Relaxed point defects in PAsIn2 (I-42d)

Each is one defect in a periodic cell, named by the atoms that it adds and removes. Nearby atoms may have rearranged, and its site needn't be the most stable one. Unless it was free, the lattice is the bulk crystal's, which may come from another functional.

As in place of one In atom (As33In63P32, charge +2), relaxed in r2SCAN+rVV10:
128
Lattice="0 -11.9667 -11.9586 -11.9667 0 -11.9586 11.9667 0 -11.9586" pbc="T T T"
In -1.499 -10.471 -31.396
P -2.976 -8.982 -29.915
P 2.982 -8.978 -29.881
In -4.428 -10.481 -28.403
In 1.556 -10.468 -28.373
In -1.563 -7.484 -28.4
P 8.992 -11.965 -26.886
As -0.009 -8.97 -26.902
As 5.971 -8.985 -26.912
P 2.983 -5.985 -26.906
In -7.47 -10.606 -25.422
In -1.496 -10.541 -25.411
In 4.478 -10.537 -25.407
In -4.487 -7.418 -25.408
In 1.494 -7.418 -25.407
In -1.493 -4.557 -25.406
As -9.056 -9.054 -23.862
As -2.989 -8.974 -23.924
As 2.986 -8.979 -23.918
As 8.936 -8.981 -23.923
P -0.003 -5.988 -23.917
P 5.979 -5.988 -23.916
As 2.987 -3.021 -23.914
P -11.875 -11.869 -23.809
As -10.528 -10.475 -22.422
In -4.528 -10.47 -22.424
In 1.425 -10.472 -22.423
In 7.378 -10.475 -22.423
In -7.419 -7.47 -22.37
In -1.429 -7.486 -22.421
In 4.546 -7.487 -22.428
In -4.555 -4.486 -22.427
In 1.43 -4.518 -22.414
In -1.438 -1.498 -22.358
As -9.05 -11.901 -20.998
P -11.879 -9.08 -21.04
P -5.97 -8.979 -20.936
P -0.002 -8.978 -20.928
P 5.974 -8.975 -20.925
As -2.995 -5.987 -20.94
As 2.994 -5.995 -20.922
As 8.991 -6.011 -20.922
P -0.002 -3.017 -20.926
P 5.966 -2.981 -20.921
In -1.497 -10.403 -19.436
In 4.477 -10.413 -19.44
In -7.479 -10.346 -19.43
In -10.423 -7.55 -19.446
In 1.492 -7.554 -19.435
In 7.469 -7.556 -19.431
In -4.482 -7.535 -19.431
In -7.477 -4.417 -19.427
In -1.515 -4.441 -19.423
In 4.479 -4.435 -19.43
In -4.506 -1.578 -19.419
In 1.431 -1.571 -19.42
As 11.961 -6.007 -17.963
P 2.989 -2.98 -17.954
As 5.957 -0.007 -17.963
As 5.975 -11.965 -17.942
P -3 -8.982 -17.944
P 2.99 -8.98 -17.942
As -5.99 -5.988 -17.945
As 0.001 -5.99 -17.943
As 5.982 -5.989 -17.933
P -2.997 -2.996 -17.938
P 8.973 -2.994 -17.935
As -0.002 0.001 -17.912
In 1.56 -10.484 -16.472
In -1.582 -7.47 -16.461
In -7.537 -1.513 -16.457
In -4.429 -10.471 -16.445
In -7.542 -7.468 -16.437
In 4.411 -7.486 -16.447
In -10.408 -4.491 -16.444
In -4.43 -4.494 -16.449
In 1.551 -4.494 -16.442
In 7.542 -4.491 -16.44
In -1.578 -1.51 -16.432
In 4.413 -1.493 -16.438
As -0.007 -8.984 -14.985
P -2.998 -5.986 -14.954
As -5.986 -2.997 -14.954
As 0 -2.993 -14.95
As 5.981 -2.993 -14.951
As 5.957 -8.974 -14.927
P 2.985 -6.01 -14.928
P 8.974 -5.984 -14.946
As 11.963 -2.968 -14.924
P -2.995 0.001 -14.948
P 2.988 -0.003 -14.945
In -1.497 -10.478 -13.451
In -4.51 -7.406 -13.475
In 1.418 -7.413 -13.469
In -7.47 -4.566 -13.468
In -1.513 -4.542 -13.469
In 4.479 -4.549 -13.455
In -4.479 -1.449 -13.468
In 1.486 -1.428 -13.453
In 7.472 -1.428 -13.451
In -10.419 -1.431 -13.443
P -0.014 -5.968 -11.961
P 5.958 -6.003 -11.963
As -2.993 -2.993 -11.955
As 2.987 -2.99 -11.967
As 8.996 -2.968 -11.963
P -5.962 -0.006 -11.956
P -0.004 -0.001 -11.96
P 5.971 -0.008 -11.961
In -1.449 -7.488 -10.528
In -4.553 -4.492 -10.471
In 1.417 -4.462 -10.475
In -7.405 -1.517 -10.523
In -1.431 -1.493 -10.467
In 4.541 -1.5 -10.461
As 2.975 -5.961 -8.98
P -0.009 -2.99 -8.97
P 5.978 -2.996 -8.975
As -2.989 -0.003 -8.968
As 2.984 -0.003 -8.974
As 8.94 -0.001 -8.971
In -1.498 -4.419 -7.478
In -4.481 -1.558 -7.477
In 1.495 -1.562 -7.481
P 2.982 -2.996 -5.984
As -0.007 -0.008 -5.989
In -1.561 -1.49 -4.486
P 2.988 -0.008 -3.011

P in place of one In atom (As32In63P33, charge +2), relaxed in r2SCAN+rVV10:
128
Lattice="0 -11.9667 -11.9586 -11.9667 0 -11.9586 11.9667 0 -11.9586" pbc="T T T"
In -1.476 -10.481 -31.417
P -2.959 -8.99 -29.928
P 2.982 -8.984 -29.882
In -4.422 -10.479 -28.405
In 1.557 -10.472 -28.371
In -1.559 -7.485 -28.404
As -6.013 -8.98 -26.877
As -0.007 -8.972 -26.903
As 5.972 -8.987 -26.912
P -2.988 -5.986 -26.903
P 2.984 -5.988 -26.906
In -7.484 -10.602 -25.399
In -1.494 -10.542 -25.411
In 4.48 -10.54 -25.407
In -4.488 -7.419 -25.407
In 1.496 -7.422 -25.407
In -1.489 -4.554 -25.404
As -2.987 -8.975 -23.924
As 2.988 -8.981 -23.917
As 8.934 -8.983 -23.92
P -0.001 -5.991 -23.917
P 5.98 -5.989 -23.913
As -2.957 -2.96 -23.914
As 2.99 -3.023 -23.909
As -9.12 -9.116 -23.796
P -11.808 -11.8 -23.735
P -10.539 -10.478 -22.425
In -4.524 -10.472 -22.423
In 1.427 -10.474 -22.422
In 7.375 -10.477 -22.423
In -7.435 -7.487 -22.367
In -1.427 -7.488 -22.421
In 4.547 -7.49 -22.426
In -4.553 -4.488 -22.427
In 1.433 -4.524 -22.414
In -1.418 -1.482 -22.347
As -9.117 -11.841 -21.064
P -11.806 -9.158 -21.113
P -5.971 -8.983 -20.937
P -0.001 -8.979 -20.927
P 5.976 -8.976 -20.923
As -2.994 -5.99 -20.939
As 2.998 -5.997 -20.919
As 9.005 -6.023 -20.926
P 0.002 -3.022 -20.925
P 5.962 -2.974 -20.921
In -7.498 -10.351 -19.451
In -10.417 -7.574 -19.466
In -1.494 -10.405 -19.434
In 4.478 -10.414 -19.438
In 1.494 -7.556 -19.433
In 7.477 -7.558 -19.43
In -4.483 -7.538 -19.43
In -7.476 -4.419 -19.425
In -1.514 -4.444 -19.422
In 4.483 -4.435 -19.428
In -4.507 -1.581 -19.417
In 1.434 -1.556 -19.436
As -11.964 -6.02 -17.974
P 2.989 -2.973 -17.962
As 5.95 -0.003 -17.971
P -2.999 -8.984 -17.942
P 2.993 -8.98 -17.939
As -5.99 -5.99 -17.944
As 0.004 -5.992 -17.941
As 5.986 -5.992 -17.931
P -2.996 -2.998 -17.938
P 8.977 -2.995 -17.931
As 0.002 -0.003 -17.911
In 1.563 -10.486 -16.471
In -1.581 -7.471 -16.46
In -7.536 -1.513 -16.452
In -4.426 -10.476 -16.442
In -7.542 -7.471 -16.438
In 4.415 -7.488 -16.441
In -10.409 -4.491 -16.441
In -4.43 -4.496 -16.449
In 1.556 -4.495 -16.442
In 7.546 -4.492 -16.437
In -1.577 -1.512 -16.432
In 4.418 -1.495 -16.441
As -0.003 -8.986 -14.984
P -2.997 -5.987 -14.953
As -5.984 -2.999 -14.952
As 0.002 -2.995 -14.95
P -2.961 -11.962 -14.913
P 2.984 -6.02 -14.918
As -11.961 -2.957 -14.91
As 5.984 -2.994 -14.948
P -2.994 -0.001 -14.947
P 2.991 -0.007 -14.945
In -4.511 -7.406 -13.475
In 1.421 -7.432 -13.45
In -7.469 -4.568 -13.467
In 4.48 -4.553 -13.453
In -1.512 -4.544 -13.469
In -4.479 -1.449 -13.465
In 1.487 -1.43 -13.452
In -1.477 -10.472 -13.43
In -10.411 -1.413 -13.418
In 7.479 -1.43 -13.447
P -0.012 -5.97 -11.96
P 5.952 -6.012 -11.958
As -2.991 -2.994 -11.953
As 2.987 -2.993 -11.967
P -5.961 -0.007 -11.952
P -0.002 -0.002 -11.96
P 5.972 -0.012 -11.961
In -1.43 -7.509 -10.531
In -4.55 -4.494 -10.467
In 1.415 -4.462 -10.474
In -7.417 -1.504 -10.519
In -1.43 -1.493 -10.467
In 4.54 -1.502 -10.461
As 2.974 -5.961 -8.98
P -0.009 -2.99 -8.967
P 5.977 -2.998 -8.975
As -2.987 -0.004 -8.965
As 2.985 -0.004 -8.972
As 8.938 -0.003 -8.971
In -1.495 -4.424 -7.475
In -4.48 -1.559 -7.473
In 1.496 -1.563 -7.479
P 2.984 -2.996 -5.981
As -0.005 -0.009 -5.986
As 5.977 0.001 -5.981
In -1.556 -1.491 -4.478
P 2.991 -0.005 -3.004

One P vacancy (As32In64P31, charge +3), relaxed in r2SCAN+rVV10:
127
Lattice="0 -11.9667 -11.9586 -11.9667 0 -11.9586 11.9667 0 -11.9586" pbc="T T T"
In -1.479 -10.398 -31.317
As 0.001 -11.954 -29.853
In -4.411 -10.465 -28.386
In 1.576 -10.448 -28.38
In -1.56 -7.477 -28.388
P -2.985 -11.953 -26.899
P 2.994 -11.959 -26.907
As 0 -8.965 -26.905
In -7.411 -10.555 -25.407
In -1.486 -10.527 -25.405
In 4.475 -10.51 -25.431
In -4.485 -7.421 -25.407
In 1.509 -7.418 -25.428
In -1.483 -4.616 -25.404
P -5.944 -11.964 -23.912
P 0.006 -11.957 -23.921
P 5.947 -11.957 -23.928
As -2.989 -8.97 -23.92
As 2.995 -8.963 -23.925
As 8.949 -8.941 -23.862
P 0.004 -6.011 -23.919
As 3.009 -3.011 -23.853
In -4.53 -10.455 -22.411
In 1.433 -10.46 -22.438
In 7.342 -10.474 -22.438
In -7.388 -7.452 -22.406
In -1.441 -7.49 -22.416
In 4.545 -7.474 -22.431
In -4.575 -4.505 -22.416
In 1.408 -4.546 -22.416
In -10.205 -10.147 -22.077
In -1.761 -1.808 -22.093
As -2.982 -11.965 -20.936
As 2.991 -11.956 -20.943
As 8.946 -11.891 -20.896
P -5.98 -8.97 -20.927
P 0.006 -8.97 -20.939
P 5.977 -8.958 -20.927
P 11.926 -8.92 -20.88
As -2.986 -5.972 -20.935
As 3.002 -5.981 -20.92
As 8.966 -5.976 -20.921
P 0.039 -3.026 -20.88
As 3.028 -0.058 -20.88
In -1.501 -10.388 -19.461
In 4.474 -10.399 -19.452
In -7.448 -10.375 -19.396
In 1.499 -7.552 -19.447
In -10.45 -7.486 -19.384
In -4.485 -7.525 -19.438
In 7.475 -7.538 -19.428
In -1.516 -4.458 -19.379
In -7.466 -4.42 -19.442
In 4.491 -4.418 -19.427
In -4.514 -1.569 -19.41
In 1.477 -1.552 -19.353
As 0.004 -11.965 -17.993
As 5.995 -11.929 -17.953
P -2.985 -8.965 -17.95
As 5.98 -0.02 -17.95
P -8.97 -8.959 -17.928
P 2.996 -8.969 -17.944
P 8.966 -8.958 -17.926
As -5.975 -5.97 -17.943
As 0.031 -5.988 -17.932
As 5.979 -5.983 -17.937
As 11.94 -5.96 -17.932
P -2.993 -2.978 -17.93
P 3.001 -2.997 -17.927
P 8.966 -2.996 -17.945
In 1.558 -10.498 -16.517
In -4.463 -10.442 -16.499
In -1.571 -7.446 -16.473
In -10.379 -4.504 -16.482
In -7.487 -1.506 -16.493
In -7.53 -7.454 -16.443
In 4.42 -7.476 -16.444
In -4.425 -4.484 -16.44
In 1.567 -4.477 -16.424
In 7.54 -4.491 -16.448
In -1.57 -1.494 -16.419
In 4.415 -1.489 -16.431
P 3.039 -11.929 -14.994
As -5.977 -8.963 -14.954
As 5.984 -8.965 -14.954
As 0.065 -8.948 -14.988
P 8.965 -5.984 -14.95
As 5.978 -3 -14.958
As 11.904 -3.017 -14.996
P 8.932 -0.032 -15.001
P -8.972 -5.968 -14.949
P -2.982 -5.974 -14.949
P 2.999 -5.981 -14.946
As -5.976 -2.979 -14.943
As 0.007 -2.98 -14.948
In -1.817 -10.204 -13.787
In -10.157 -1.756 -13.786
In -4.509 -7.375 -13.473
In -7.453 -4.563 -13.465
In -1.495 -4.526 -13.465
In -4.461 -1.432 -13.457
In 1.496 -1.416 -13.453
In 7.41 -1.408 -13.46
In 1.486 -7.352 -13.436
In 4.482 -4.543 -13.448
As 3.021 -8.955 -12.012
P 5.984 -5.981 -11.971
P -0.001 -5.947 -11.958
As -2.979 -2.984 -11.957
As 2.99 -2.984 -11.968
As 8.95 -3.005 -12.024
P -5.979 -5.972 -11.947
In -1.416 -7.413 -10.466
In -4.538 -4.471 -10.469
In 1.443 -4.464 -10.462
In -7.348 -1.481 -10.472
In -1.417 -1.486 -10.473
In 4.534 -1.499 -10.466
As 2.994 -5.975 -8.976
P -5.976 -2.995 -8.965
P 0.004 -2.985 -8.977
P 5.987 -2.979 -8.981
In -1.497 -4.402 -7.493
In -4.472 -1.555 -7.492
In 1.516 -1.566 -7.505
P 3.003 -2.983 -5.992
In -1.556 -1.467 -4.564
